Relaxed surfaces of MgSiGa2N4 (Pmn21)

Miller indices refer to the conventional cell with roughly a = 6.4 Å, b = 5.4 Å, c = 5.1 Å. A slab's termination, or an adsorbate's site, needn't be the most stable one. Unless it was free, the lattice is the bulk crystal's, which may come from another functional.

A (110) slab (12 Ga, 6 Mg, 24 N and 6 Si atoms), relaxed in r2SCAN:
48
Lattice="5.0908 0 0 0 8.3681 0 0 0 25.9453" pbc="T T F"
Mg 2.517 1.791 7.18
N 0.524 1.955 7.252
N 3.176 8.338 7.615
Ga 4.982 0.271 7.712
N 0.622 4.654 8.278
Ga 2.447 4.733 8.447
Si 0.027 3.041 8.483
N 3.347 3.098 8.565
N 0.804 7.664 9.058
Si 2.553 7.75 9.083
Ga 0.004 5.977 9.508
N 3.158 6.136 9.457
N 0.586 2.477 10.081
Ga 2.535 2.315 10.211
N 3.024 0.438 10.445
Mg 0.044 0.537 10.575
Mg 2.58 5.381 11.334
N 0.477 5.456 11.386
Ga 0 3.556 11.573
N 3.14 3.42 11.704
Ga 2.545 8.289 12.269
N 0.604 8.136 12.396
Si 5.083 6.531 12.694
N 3.339 6.604 12.78
N 0.794 2.783 13.165
Si 2.537 2.855 13.252
N 3.15 1.25 13.549
Ga 5.09 1.097 13.676
N 0.595 5.966 14.242
Ga 2.546 5.83 14.373
N 3.022 3.93 14.559
Mg 0.035 4.005 14.612
Mg 2.589 0.481 15.37
N 0.478 0.58 15.5
Ga 5.08 7.071 15.734
N 3.131 6.909 15.865
Ga 2.55 3.409 16.437
N 0.613 3.25 16.488
Si 0.008 1.636 16.862
N 3.349 1.722 16.887
N 0.802 6.288 17.38
Ga 4.992 4.653 17.498
Si 2.573 6.345 17.462
N 3.168 4.732 17.668
Ga 2.436 0.747 18.233
N 0.63 1.048 18.33
N 3.07 7.431 18.693
Mg 5.062 7.595 18.766

A (010) slab (8 Ga, 4 Mg, 16 N and 4 Si atoms), relaxed in r2SCAN:
32
Lattice="5.0908 0 0 0 6.4034 0 0 0 23.2632" pbc="T T F"
N 3.169 1.45 7.232
N 3.169 4.953 7.232
Ga 4.959 1.565 7.438
Ga 4.959 4.838 7.438
N 0.826 0 7.86
Si 2.598 0 7.915
Mg 2.574 3.202 7.978
N 0.518 3.202 8.207
N 3.019 0 9.683
Mg 0.039 0 9.874
Si 5.078 3.202 9.933
N 3.342 3.202 9.992
Ga 2.555 1.588 10.691
N 0.605 1.779 10.707
N 0.605 4.624 10.707
Ga 2.555 4.815 10.691
N 3.151 1.422 12.556
Ga 0.009 1.613 12.572
Ga 0.009 4.79 12.572
N 3.151 4.981 12.556
N 0.796 0 13.271
Si 2.533 0 13.331
Mg 2.584 3.202 13.389
N 0.473 3.202 13.581
N 3.063 0 15.056
Mg 0.029 0 15.286
Si 0.053 3.202 15.348
N 3.371 3.202 15.403
Ga 2.413 1.637 15.825
Ga 2.413 4.767 15.825
N 0.624 1.751 16.031
N 0.624 4.652 16.031

A (230) slab (28 Ga, 14 Mg, 56 N and 14 Si atoms), relaxed in r2SCAN:
112
Lattice="5.0908 0 0 0 22.0254 0 0 0 26.8285" pbc="T T F"
N 3.19 0.428 7.247
Mg 2.527 2.29 7.178
N 0.538 2.442 7.283
Ga 4.988 0.701 7.385
N 0.83 21.49 8.51
Si 2.599 21.524 8.55
Si 0.032 3.285 8.687
N 3.173 19.923 8.688
N 3.353 3.328 8.777
N 0.626 4.911 8.796
Mg 2.517 10.49 8.762
N 3.177 8.626 8.864
N 0.525 10.638 8.872
Ga 4.964 19.938 8.918
Ga 2.45 4.951 8.982
Ga 4.983 8.898 9.014
N 3.02 0.365 10.104
Ga 2.542 2.237 10.241
N 0.593 2.441 10.152
N 0.805 7.702 10.162
Si 2.554 7.777 10.198
Mg 2.571 18.771 10.198
Mg 0.051 0.464 10.262
Ga 0.007 5.957 10.27
N 3.161 6.125 10.255
Si 0.026 11.477 10.279
N 0.616 13.106 10.346
N 3.345 11.52 10.372
N 3.157 16.861 10.415
N 0.512 18.868 10.402
Ga 2.44 13.148 10.519
Ga 4.953 17.075 10.534
N 3.024 8.563 11.737
N 0.8 15.923 11.673
Si 2.553 15.998 11.743
Ga 0.003 3.196 11.825
Ga 2.532 10.448 11.845
N 0.584 10.642 11.756
Ga 5.088 14.165 11.804
N 3.152 14.343 11.769
Ga 2.559 21.489 11.767
N 3.144 3.033 11.926
Mg 2.584 5.026 11.948
Mg 0.046 8.635 11.886
Si 5.075 19.7 11.912
N 0.605 21.319 11.878
N 0.48 5.096 12.013
N 3.336 19.724 11.965
N 0.796 2.109 13.225
N 3.15 0.527 13.299
Si 2.542 2.163 13.324
N 3.01 16.749 13.289
N 0.593 18.826 13.299
Ga 5.089 0.361 13.399
Ga 2.544 7.702 13.43
Ga 0.01 11.417 13.439
Mg 2.58 13.263 13.448
Mg 0.034 16.825 13.38
Ga 2.555 18.671 13.389
Si 5.087 5.9 13.505
N 0.604 7.536 13.53
N 3.139 11.262 13.529
N 0.465 13.339 13.539
N 3.342 5.954 13.603
N 3.025 2.967 14.815
Mg 0.038 3.037 14.881
N 0.599 5.03 14.902
N 0.791 10.364 14.864
Si 2.529 10.389 14.916
Mg 2.591 21.453 14.942
Ga 2.548 4.867 15.003
N 3.15 8.769 14.95
Ga 2.542 15.923 15.025
Ga 5.078 19.64 14.983
Ga 0.014 8.599 15.061
Si 0.007 14.09 15.086
N 0.607 15.745 15.06
N 3.129 19.446 15.073
N 0.479 21.525 15.091
N 3.346 14.166 15.156
Ga 2.407 13.013 16.294
Ga 4.986 16.94 16.31
N 3.057 11.22 16.427
N 0.612 13.228 16.413
N 3.162 16.982 16.482
N 0.799 18.569 16.457
Si 2.571 18.612 16.549
Si 0.009 0.286 16.63
N 0.615 1.938 16.574
Ga 2.553 2.106 16.559
Ga 5.088 5.825 16.587
Mg 2.597 7.599 16.566
Mg 0.026 11.318 16.631
N 3.351 0.361 16.666
N 3.138 5.622 16.676
N 0.475 7.698 16.724
Ga 4.996 3.112 17.847
Ga 2.437 21.19 17.814
Ga 2.419 10.151 17.91
N 3.171 3.152 18.032
N 3.071 19.45 17.956
N 0.632 21.463 17.965
N 0.808 4.734 18.051
Si 2.577 4.777 18.142
N 0.628 10.165 18.141
Mg 5.062 19.599 18.067
Si 0.053 8.564 18.278
N 3.375 8.598 18.318
Ga 2.443 7.362 19.443
N 3.083 5.621 19.545
N 0.645 7.635 19.582
Mg 5.073 5.773 19.65

A (120) slab (20 Ga, 10 Mg, 40 N and 10 Si atoms), relaxed in r2SCAN:
80
Lattice="5.0908 0 0 0 13.8938 0 0 0 27.537" pbc="T T F"
N 3.188 0.679 7.232
Ga 4.986 0.933 7.4
Mg 2.524 2.538 7.371
N 0.535 2.677 7.499
N 3.173 11.896 8.39
N 0.827 13.471 8.378
Si 2.597 13.502 8.423
Ga 4.965 11.879 8.617
Si 0.028 3.361 8.985
N 3.348 3.395 9.079
N 0.619 4.967 9.281
Ga 2.445 4.982 9.467
N 3.158 8.653 9.787
Mg 2.571 10.574 9.757
Ga 4.954 8.852 9.947
N 0.51 10.654 9.973
N 3.019 0.302 10.062
Mg 0.049 0.38 10.226
N 0.59 2.358 10.346
Ga 2.539 2.145 10.409
Ga 5.09 5.831 10.868
N 3.153 6.003 10.869
N 0.801 7.59 10.962
Si 2.554 7.653 11.016
N 3.339 11.342 11.626
Si 5.078 11.32 11.563
Ga 2.558 13.113 11.609
N 0.605 12.936 11.7
Ga 5.09 2.916 12.093
N 3.141 2.745 12.175
Mg 2.579 4.718 12.427
N 0.477 4.783 12.497
N 3.022 8.252 12.627
Mg 0.04 8.304 12.79
N 0.6 10.307 12.842
Ga 2.553 10.139 12.913
N 3.148 0.103 13.252
Ga 5.088 13.816 13.331
N 0.793 1.681 13.361
Si 2.538 1.722 13.463
Si 5.083 5.406 14.074
N 3.339 5.447 14.176
Ga 2.543 7.206 14.206
N 0.603 7.026 14.285
Ga 0.008 10.884 14.624
N 3.146 10.716 14.695
Mg 2.585 12.718 14.747
N 0.476 12.771 14.91
N 3.022 2.346 15.04
Mg 0.033 2.411 15.11
Ga 2.544 4.213 15.444
N 0.596 4.384 15.362
N 3.15 8.087 15.837
Ga 0.012 7.909 15.928
N 0.793 9.681 15.911
Si 2.533 9.702 15.974
Si 0.009 13.369 16.521
N 3.346 13.432 16.575
N 0.607 1.125 16.667
Ga 2.545 1.298 16.669
Ga 5.085 4.984 17.128
N 3.135 4.771 17.191
Mg 2.594 6.748 17.311
N 0.473 6.827 17.475
N 3.056 10.369 17.563
Ga 2.408 12.171 17.589
N 0.612 12.369 17.75
Mg 0.026 10.449 17.78
Ga 4.99 2.146 18.07
N 3.164 2.162 18.256
N 0.803 3.734 18.458
Si 2.573 3.768 18.552
Ga 2.419 9.144 18.92
Si 0.051 7.52 19.114
N 0.627 9.126 19.147
N 3.373 7.551 19.159
N 3.08 4.452 20.038
Ga 2.441 6.195 20.137
Mg 5.07 4.591 20.166
N 0.642 6.449 20.305
